Relaxed point defects in SrTi4As6O24 (R-3)

Each is one defect in a periodic cell, named by the atoms that it adds and removes. Nearby atoms may have rearranged, and its site needn't be the most stable one. Unless it was free, the lattice is the bulk crystal's, which may come from another functional.

One O vacancy (As24O95Sr4Ti16), relaxed in r2SCAN:
139
Lattice="-8.5583 -4.9411 7.7642 0 9.8823 7.7642 -17.1166 9.8823 7.7642" pbc="T T T"
O -5.836 2.564 3.328
O -3.557 1.027 3.38
O -3.364 3.802 3.368
Ti -4.268 2.479 4.339
O -4.879 1.111 5.703
O -2.807 2.653 5.742
O -5.216 3.682 5.666
As -6.227 0.118 5.811
As -9.805 2.089 5.872
As -5.494 5.327 5.862
As -10.465 7.414 5.852
As -1.89 7.417 5.862
O -5.61 -1.446 6.148
O -8.76 3.349 6.233
O -7.113 5.591 6.201
O -9.88 5.899 6.282
O -1.319 5.897 6.276
O -8.645 -1.557 7.036
O -11.469 8.093 7.012
O -2.91 8.078 7.025
O -7.08 0.734 7.117
O -9.854 0.894 7.052
O -13.002 5.772 7.119
O -4.462 5.769 7.116
O -5.64 8.323 7.098
O -14.2 8.339 7.153
Ti -8.568 4.948 7.264
Sr -4.384 2.588 7.768
Sr -8.358 9.75 7.764
Sr -17.034 9.873 7.783
Ti -8.572 0.014 8.263
Ti -12.825 7.434 8.338
Ti -4.286 7.392 8.284
O -7.203 4.024 8.431
O -8.393 6.568 8.439
O -9.924 4.244 8.519
O -10.05 -0.651 9.259
O -8.389 1.608 9.294
O -11.498 6.436 9.286
O -5.748 6.776 9.34
O -12.565 8.944 9.343
O -4.099 8.999 9.298
O -14.304 6.755 9.362
As -11.668 10.441 9.41
As -11.662 -0.394 9.644
As -7.364 2.883 9.662
As -10.944 4.91 9.678
As -15.919 7.036 9.689
As -7.369 7.032 9.691
As -3.067 10.268 9.667
O -11.964 1.254 9.784
O -12.228 3.831 9.803
O -18.612 9.686 9.82
O -10.06 9.811 9.753
O -7.975 11.283 9.793
O -14.355 2.294 9.866
O -16.218 8.682 9.867
O -7.657 8.673 9.877
O -16.54 11.263 9.856
O -12.105 10.985 11.036
O -16.446 3.539 11.118
O -7.882 3.521 11.127
O -7.701 6.258 11.142
Ti -8.709 9.928 11.108
O -14.397 12.456 11.083
Ti -12.81 2.455 11.161
O -10.183 5.031 11.178
O -18.752 5.077 11.189
O -16.281 6.289 11.152
Ti -17.164 9.879 11.21
O -11.89 13.745 11.234
O -11.198 2.332 12.126
Ti -8.577 4.94 12.139
Ti -17.132 4.951 12.137
O -9.5 8.567 12.14
O -7.043 9.87 12.143
O -9.353 11.352 12.137
Ti -12.795 12.283 12.079
O -13.695 1.155 12.178
O -13.484 3.885 12.172
O -18.122 8.567 12.211
O -15.611 9.758 12.236
O -17.868 11.332 12.159
O -15.588 5.096 13.429
O -13.431 10.931 13.437
O -13.798 13.538 13.44
O -17.732 3.545 13.474
O -9.168 3.562 13.505
O -7.035 5.112 13.46
O -17.972 6.139 13.545
O -9.43 6.165 13.493
O -11.388 12.521 13.528
As -14.02 4.52 13.629
As -9.737 7.815 13.624
As -18.346 11.967 13.645
As -22.591 4.525 13.685
As -18.288 7.784 13.69
As -14.719 9.878 13.659
As -14.033 15.18 13.655
O -12.996 5.791 14.006
O -11.346 8.053 14.036
O -14.134 8.345 13.995
O -17.312 13.233 14.01
O -15.66 15.47 13.995
O -21.559 5.806 14.082
O -19.884 7.935 14.215
O -17.185 8.321 14.836
O -18.405 10.776 14.828
Ti -21.575 7.5 14.945
O -15.605 10.59 14.903
Ti -12.833 7.395 15.022
Ti -17.105 14.839 15.032
Sr -12.996 12.385 15.509
Ti -17.105 9.895 16.048
O -22.947 6.712 16.137
O -11.527 6.499 16.234
O -14.309 6.696 16.185
O -12.748 8.972 16.235
O -15.763 13.893 16.197
O -16.964 16.433 16.227
O -18.512 14.135 16.283
O -21.252 8.744 16.369
O -18.604 9.213 17.04
O -20.095 16.324 17.041
O -24.397 8.927 17.055
O -15.814 8.935 17.075
O -16.95 11.488 17.073
As -23.822 7.398 17.424
As -15.237 7.395 17.404
As -15.918 12.761 17.432
As -20.2 9.471 17.485
O -20.581 11.104 17.509
As -19.507 14.804 17.457
O -22.911 12.196 17.625
O -20.791 13.728 17.606
Ti -21.405 12.332 18.96
O -19.763 12.184 19.874
O -22.278 11.043 19.963
O -22.027 13.774 19.995
